Relaxed structures: YB

One point defect at a time was put into YB: B vacancy; Y vacancy; Y interstitial. The perfect cell has 28 atoms. Its lattice was held, and the atoms relaxed.

YB (R-3m), relaxed in r2SCAN:
{"group": "R-3m", "cell": {"a": 3.347, "c": 21.304}, "sites": [["B", "6c", 0, 0, 0.3327], ["Y", "6c", 0, 0, 0.0878]]}

YB (R-3m), relaxed in PBEsol:
{"group": "R-3m", "cell": {"a": 3.292, "c": 21.273}, "sites": [["B", "6c", 0, 0, 0.3331], ["Y", "6c", 0, 0, 0.0869]]}

YB (R-3m), relaxed in r2SCAN+D3(BJ)-ATM:
{"group": "R-3m", "cell": {"a": 3.335, "c": 21.19}, "sites": [["B", "6c", 0, 0, 0.3327], ["Y", "6c", 0, 0, 0.0882]]}

A neutral B vacancy in YB (R-3m), 28-atom cell, relaxed in r2SCAN:
{"group": "R3", "cell": {"a": 8.855, "c": 21.304}, "sites": [["B", "3a", 0, 0, 0.3334], ["B", "9b", 0.0441, 0.2331, 0.9994], ["B", "9b", 0.0507, 0.229, 0.3337], ["B", "9b", 0.1104, 0.7214, 0.3328], ["B", "9b", 0.1369, 0.6999, 0.6671], ["Y", "3a", 0, 0, 0.088], ["Y", "3a", 0, 0, 0.9101], ["Y", "9b", 0.0459, 0.233, 0.7491], ["Y", "9b", 0.0461, 0.2341, 0.5849], ["Y", "9b", 0.1471, 0.7211, 0.9105], ["Y", "9b", 0.1472, 0.7189, 0.0898]]}

A neutral B vacancy in YB (R-3m), 28-atom cell, relaxed in PBEsol:
{"group": "R3", "cell": {"a": 8.71, "c": 21.273}, "sites": [["B", "3a", 0, 0, 0.6666], ["B", "9b", 0.0367, 0.8057, 0.9998], ["B", "9b", 0.0553, 0.7798, 0.3336], ["B", "9b", 0.1423, 0.4322, 0.6669], ["B", "9b", 0.1491, 0.435, 0.3331], ["Y", "3a", 0, 0, 0.0885], ["Y", "3a", 0, 0, 0.9125], ["Y", "9b", 0.0517, 0.8135, 0.5779], ["Y", "9b", 0.0528, 0.8132, 0.7553], ["Y", "9b", 0.1457, 0.4322, 0.0823], ["Y", "9b", 0.1463, 0.433, 0.9175]]}

A neutral B vacancy in YB (R-3m), 28-atom cell, relaxed in r2SCAN+D3(BJ)-ATM:
{"group": "R3", "cell": {"a": 8.825, "c": 21.19}, "sites": [["B", "3a", 0, 0, 0.6666], ["B", "9b", 0.0337, 0.8039, 0.9996], ["B", "9b", 0.0546, 0.7772, 0.3338], ["B", "9b", 0.1442, 0.4338, 0.6672], ["B", "9b", 0.1546, 0.4373, 0.3329], ["Y", "3a", 0, 0, 0.0903], ["Y", "3a", 0, 0, 0.9115], ["Y", "9b", 0.0525, 0.8141, 0.5765], ["Y", "9b", 0.0547, 0.814, 0.7566], ["Y", "9b", 0.1455, 0.4327, 0.0823], ["Y", "9b", 0.1463, 0.4339, 0.9172]]}

A neutral Y vacancy in YB (R-3m), 28-atom cell, relaxed in r2SCAN:
{"group": "R3", "cell": {"a": 8.855, "c": 21.304}, "sites": [["B", "3a", 0, 0, 0.3306], ["B", "3a", 0, 0, 0.6657], ["B", "9b", 0.0469, 0.2376, 0.3324], ["B", "9b", 0.0469, 0.236, 0.0023], ["B", "9b", 0.1422, 0.7132, 0.3314], ["B", "9b", 0.1449, 0.7144, 0.6693], ["Y", "3a", 0, 0, 0.0901], ["Y", "9b", 0.0458, 0.2357, 0.7527], ["Y", "9b", 0.0519, 0.2459, 0.5791], ["Y", "9b", 0.139, 0.7196, 0.9126], ["Y", "9b", 0.1445, 0.7159, 0.0869]]}

A neutral Y vacancy in YB (R-3m), 28-atom cell, relaxed in PBEsol:
{"group": "R3", "cell": {"a": 8.71, "c": 21.273}, "sites": [["B", "3a", 0, 0, 0.335], ["B", "3a", 0, 0, 0.6692], ["B", "9b", 0.0469, 0.809, 0.3347], ["B", "9b", 0.0475, 0.8112, 0.9978], ["B", "9b", 0.1422, 0.4287, 0.3343], ["B", "9b", 0.1442, 0.4306, 0.6647], ["Y", "3a", 0, 0, 0.9103], ["Y", "9b", 0.0479, 0.8104, 0.5805], ["Y", "9b", 0.0523, 0.8066, 0.7533], ["Y", "9b", 0.14, 0.4218, 0.0866], ["Y", "9b", 0.1433, 0.4309, 0.9143]]}

A neutral Y vacancy in YB (R-3m), 28-atom cell, relaxed in r2SCAN+D3(BJ)-ATM:
{"group": "R3", "cell": {"a": 8.825, "c": 21.19}, "sites": [["B", "3a", 0, 0, 0.3344], ["B", "3a", 0, 0, 0.6694], ["B", "9b", 0.0466, 0.8089, 0.3353], ["B", "9b", 0.0477, 0.8119, 0.9974], ["B", "9b", 0.1426, 0.429, 0.3342], ["B", "9b", 0.1445, 0.4311, 0.6644], ["Y", "3a", 0, 0, 0.9092], ["Y", "9b", 0.0493, 0.8113, 0.5794], ["Y", "9b", 0.0531, 0.8055, 0.7544], ["Y", "9b", 0.1392, 0.4204, 0.0879], ["Y", "9b", 0.1436, 0.4314, 0.9136]]}

A neutral Y interstitial in YB (R-3m), 28-atom cell, relaxed in r2SCAN:
29
Lattice="-1.6734 4.8308 -7.1013 5.0203 -0.9662 -7.1013 -3.3469 -3.8647 -7.1013" pbc="T T T"
Y -0.008 -0.15 -19.554
Y 0.007 -1.868 -16.109
Y -1.807 0.905 -16.011
Y 1.798 0.888 -16.008
B 1.674 -2.899 -14.254
B -1.694 -0.956 -14.219
B 1.692 -1.007 -14.231
B -3.369 -0.021 -14.232
B -0.016 0.037 -14.217
B 0 1.932 -14.198
B 1.647 2.864 -14.22
Y -0.114 -1.85 -12.424
Y 1.668 0.903 -12.345
Y -1.728 1.002 -12.343
Y 1.684 -3.006 -10.675
Y -1.621 -1.006 -9.007
Y 0.003 1.925 -8.994
Y 1.684 -0.827 -8.934
B -1.714 -2.893 -7.133
B 0.043 -1.935 -7.116
B 0.028 0.004 -7.119
B 3.37 0.033 -7.135
B -1.648 0.944 -7.129
B 1.68 0.988 -7.13
B -1.671 2.863 -7.12
Y -1.548 -0.901 -5.324
Y 0.003 1.926 -5.255
Y 1.735 -0.942 -5.242
Y -0.057 -0.03 -1.905

A neutral Y interstitial in YB (R-3m), 28-atom cell, relaxed in PBEsol:
29
Lattice="-1.646 4.7514 -7.0909 4.9379 -0.9503 -7.0909 -3.2919 -3.8012 -7.0909" pbc="T T T"
Y -0.004 -0.144 -19.557
Y 0.005 -1.843 -16.067
Y -1.775 0.898 -15.972
Y 1.77 0.888 -15.962
B 1.644 -2.846 -14.226
B 1.653 -0.977 -14.202
B -1.658 -0.947 -14.203
B -3.301 -0.021 -14.207
B -0.007 0.029 -14.198
B -0.004 1.907 -14.186
B 1.619 2.838 -14.206
Y -0.104 -1.82 -12.403
Y 1.638 0.909 -12.348
Y -1.692 0.984 -12.343
Y 1.674 -3.065 -10.653
Y -1.608 -0.978 -8.976
Y 0.006 1.894 -8.965
Y 1.648 -0.82 -8.928
B -1.67 -2.834 -7.119
B 0.026 -1.9 -7.107
B 0.018 0.002 -7.114
B 3.307 0.024 -7.126
B -1.625 0.935 -7.113
B 1.652 0.964 -7.115
B -1.638 2.822 -7.119
Y -1.538 -0.876 -5.318
Y 1.698 -0.926 -5.252
Y 0.005 1.897 -5.264
Y -0.047 -0.018 -1.883

A neutral Y interstitial in YB (R-3m), 28-atom cell, relaxed in r2SCAN+D3(BJ)-ATM:
29
Lattice="-1.6677 4.8143 -7.0633 5.0031 -0.9629 -7.0633 -3.3354 -3.8514 -7.0633" pbc="T T T"
Y -0.008 -0.151 -19.435
Y 0.007 -1.865 -16.03
Y -1.8 0.898 -15.935
Y 1.792 0.881 -15.933
B 1.669 -2.891 -14.177
B 1.685 -1.004 -14.155
B -3.357 -0.019 -14.156
B -1.688 -0.954 -14.143
B -0.014 0.034 -14.142
B 0.001 1.923 -14.122
B 1.643 2.854 -14.145
Y -0.117 -1.845 -12.354
Y 1.663 0.898 -12.27
Y -1.72 0.996 -12.27
Y 1.674 -2.957 -10.618
Y -1.615 -1.003 -8.967
Y 0.002 1.919 -8.956
Y 1.679 -0.823 -8.887
B -1.706 -2.885 -7.093
B 0.042 -1.933 -7.08
B 0.026 0.004 -7.081
B 3.36 0.029 -7.095
B -1.644 0.942 -7.092
B 1.673 0.983 -7.093
B -1.666 2.855 -7.081
Y -1.539 -0.9 -5.292
Y 1.728 -0.94 -5.206
Y 0.003 1.919 -5.217
Y -0.056 -0.031 -1.903
